Relaxed structures from a DFT study of CN adsorbed on Si-terminated CoSi2(111) precovered with 16.1 Si per nm²

They can include metastable forms and reference structures, such as a clean host or a free molecule. Learned potentials proposed many of the starting structures, and made any amorphous part.

A slab (CCo36NSi90), relaxed in rev-vdW-DF2 with the first 54 atoms held:
128
Lattice="11.3475 0 0 -5.6737 9.8272 0 0 0 30" pbc="T T F"
Si 0 2.184 6
Si 3.783 2.184 6
Si 7.565 2.184 6
Si -1.891 5.46 6
Si 1.891 5.46 6
Si 5.674 5.46 6
Si -3.782 8.735 6
Si 0 8.735 6
Si 3.783 8.735 6
Co 1.891 1.092 6.772
Co 5.674 1.092 6.772
Co 9.456 1.092 6.772
Co 0 4.368 6.772
Co 3.783 4.368 6.772
Co 7.565 4.368 6.772
Co -1.891 7.643 6.772
Co 1.891 7.643 6.772
Co 5.674 7.643 6.772
Si 0 0 7.544
Si 3.783 0 7.544
Si 7.565 0 7.544
Si -1.891 3.276 7.544
Si 1.891 3.276 7.544
Si 5.674 3.276 7.544
Si -3.783 6.552 7.544
Si 0 6.552 7.544
Si 3.783 6.552 7.544
Si 1.891 1.092 9.088
Si 5.674 1.092 9.088
Si 9.456 1.092 9.088
Si 0 4.368 9.088
Si 3.783 4.368 9.088
Si 7.565 4.368 9.088
Si -1.891 7.643 9.088
Si 1.891 7.643 9.088
Si 5.674 7.643 9.088
Co 0 0 9.861
Co 3.783 0 9.861
Co 7.565 0 9.861
Co -1.891 3.276 9.861
Co 1.891 3.276 9.861
Co 5.674 3.276 9.861
Co -3.783 6.552 9.861
Co 0 6.552 9.861
Co 3.783 6.552 9.861
Si 0 2.184 10.633
Si 3.783 2.184 10.633
Si 7.565 2.184 10.633
Si -1.891 5.46 10.633
Si 1.891 5.46 10.633
Si 5.674 5.46 10.633
Si -3.782 8.735 10.633
Si 0 8.735 10.633
Si 3.783 8.735 10.633
Si -1.858 3.258 12.183
Si 1.922 3.258 12.186
Si 5.704 3.258 12.182
Si -3.751 6.533 12.18
Si 0.032 6.532 12.183
Si 3.815 6.532 12.183
Si -5.64 9.809 12.183
Si -1.861 9.81 12.182
Si 1.925 9.808 12.187
Co 7.593 2.167 12.944
Co -1.863 5.443 12.947
Co 5.701 5.443 12.948
Co -3.754 8.72 12.948
Co 0.028 8.72 12.943
Co 3.811 8.719 12.945
Co 0.026 2.167 12.953
Co 3.81 2.168 12.952
Co 1.918 5.445 12.952
Si 1.913 1.079 13.713
Si 5.69 1.082 13.71
Si 9.482 1.081 13.713
Si 0.022 4.355 13.714
Si 3.804 4.356 13.713
Si 7.587 4.361 13.704
Si -1.874 7.627 13.704
Si 1.913 7.626 13.712
Si 5.701 7.627 13.705
Si 7.59 2.204 15.229
Si -1.868 5.446 15.249
Si 5.697 5.446 15.249
Si -3.759 8.722 15.249
Si -0.004 8.704 15.229
Si 3.834 8.705 15.232
Si 0.025 2.171 15.255
Si 3.803 2.172 15.254
Si 1.914 5.444 15.255
Co 1.912 1.078 16.056
Co 5.698 1.078 16.067
Co 9.475 1.077 16.073
Co 0.02 4.356 16.056
Co 3.805 4.356 16.056
Co 7.587 4.356 16.054
Co -1.87 7.63 16.054
Co 1.913 7.635 16.073
Co 5.698 7.629 16.054
Si 1.909 9.817 16.503
Si -1.873 3.27 16.787
Si 1.91 3.265 16.783
Si 5.694 3.27 16.785
Si -3.762 6.54 16.779
Si 0.014 6.538 16.788
Si 3.807 6.539 16.788
Si -5.651 9.812 16.788
Si -1.876 9.812 16.785
Si 1.915 1.08 18.384
Si 5.678 1.089 18.394
Si 9.505 1.093 18.4
Si 0.024 4.354 18.384
Si 3.805 4.353 18.384
Si 7.589 4.358 18.377
Si -1.871 7.628 18.377
Si 1.915 7.601 18.4
Si 5.701 7.627 18.378
Si 1.918 9.812 19.291
Si -1.866 3.279 19.424
Si 1.914 3.263 19.422
Si 5.696 3.278 19.421
Si -3.759 6.538 19.42
Si 0.01 6.529 19.424
Si 3.82 6.526 19.425
Si -5.633 9.807 19.424
Si -1.882 9.807 19.421
C 1.914 9.811 21.135
N 1.911 9.81 22.302

A slab (CCo36NSi90), relaxed in rev-vdW-DF2 with the first 54 atoms held:
128
Lattice="11.3475 0 0 -5.6737 9.8272 0 0 0 30" pbc="T T F"
Si 0 2.184 6
Si 3.783 2.184 6
Si 7.565 2.184 6
Si -1.891 5.46 6
Si 1.891 5.46 6
Si 5.674 5.46 6
Si -3.782 8.735 6
Si 0 8.735 6
Si 3.783 8.735 6
Co 1.891 1.092 6.772
Co 5.674 1.092 6.772
Co 9.456 1.092 6.772
Co 0 4.368 6.772
Co 3.783 4.368 6.772
Co 7.565 4.368 6.772
Co -1.891 7.643 6.772
Co 1.891 7.643 6.772
Co 5.674 7.643 6.772
Si 0 0 7.544
Si 3.783 0 7.544
Si 7.565 0 7.544
Si -1.891 3.276 7.544
Si 1.891 3.276 7.544
Si 5.674 3.276 7.544
Si -3.783 6.552 7.544
Si 0 6.552 7.544
Si 3.783 6.552 7.544
Si 1.891 1.092 9.088
Si 5.674 1.092 9.088
Si 9.456 1.092 9.088
Si 0 4.368 9.088
Si 3.783 4.368 9.088
Si 7.565 4.368 9.088
Si -1.891 7.643 9.088
Si 1.891 7.643 9.088
Si 5.674 7.643 9.088
Co 0 0 9.861
Co 3.783 0 9.861
Co 7.565 0 9.861
Co -1.891 3.276 9.861
Co 1.891 3.276 9.861
Co 5.674 3.276 9.861
Co -3.783 6.552 9.861
Co 0 6.552 9.861
Co 3.783 6.552 9.861
Si 0 2.184 10.633
Si 3.783 2.184 10.633
Si 7.565 2.184 10.633
Si -1.891 5.46 10.633
Si 1.891 5.46 10.633
Si 5.674 5.46 10.633
Si -3.782 8.735 10.633
Si 0 8.735 10.633
Si 3.783 8.735 10.633
Si -1.861 3.258 12.182
Si 1.924 3.256 12.186
Si 5.706 3.257 12.184
Si -3.752 6.533 12.186
Si 0.03 6.533 12.182
Si 3.815 6.534 12.183
Si -5.642 9.807 12.183
Si -1.859 9.807 12.184
Si 1.922 9.809 12.18
Co 0.028 2.168 12.944
Co 3.81 2.167 12.945
Co 7.593 2.168 12.948
Co 1.919 5.443 12.944
Co 0.027 8.719 12.948
Co 3.81 8.719 12.946
Co -1.864 5.444 12.951
Co 5.699 5.443 12.952
Co -3.756 8.721 12.952
Si 1.913 1.075 13.712
Si 5.701 1.076 13.705
Si 9.473 1.076 13.705
Si 0.016 4.358 13.709
Si 3.808 4.357 13.712
Si 7.586 4.354 13.713
Si -1.87 7.631 13.713
Si 1.913 7.636 13.704
Si 5.695 7.631 13.714
Si -0.005 2.151 15.229
Si 3.834 2.154 15.232
Si 7.588 2.17 15.249
Si 1.917 5.479 15.229
Si 0.023 8.721 15.249
Si 3.805 8.722 15.248
Si -1.871 5.447 15.253
Si 5.698 5.447 15.255
Si -3.76 8.719 15.255
Co 1.913 1.082 16.073
Co 5.698 1.077 16.054
Co 9.477 1.078 16.054
Co 0.023 4.354 16.066
Co 3.801 4.353 16.073
Co 7.586 4.353 16.056
Co -1.869 7.632 16.056
Co 1.913 7.632 16.054
Co 5.693 7.631 16.056
Si 1.908 3.265 16.503
Si -1.876 3.261 16.785
Si 5.696 3.26 16.788
Si -3.764 6.54 16.783
Si 0.021 6.545 16.785
Si 3.801 6.545 16.788
Si -5.659 9.814 16.788
Si -1.867 9.814 16.788
Si 1.911 9.815 16.779
Si 1.916 1.049 18.4
Si 5.702 1.075 18.377
Si 9.476 1.075 18.377
Si 0.008 4.363 18.392
Si 3.83 4.367 18.399
Si 7.59 4.355 18.383
Si -1.868 7.627 18.383
Si 1.916 7.633 18.377
Si 5.698 7.628 18.384
Si 1.919 3.258 19.29
Si -1.88 3.255 19.418
Si 5.715 3.255 19.424
Si -3.759 6.537 19.422
Si 0.024 6.552 19.419
Si 3.808 6.553 19.425
Si -1.852 9.8 19.423
Si 1.916 9.812 19.42
Si 5.684 9.803 19.423
N 1.912 3.261 21.038
C 1.902 3.258 22.224
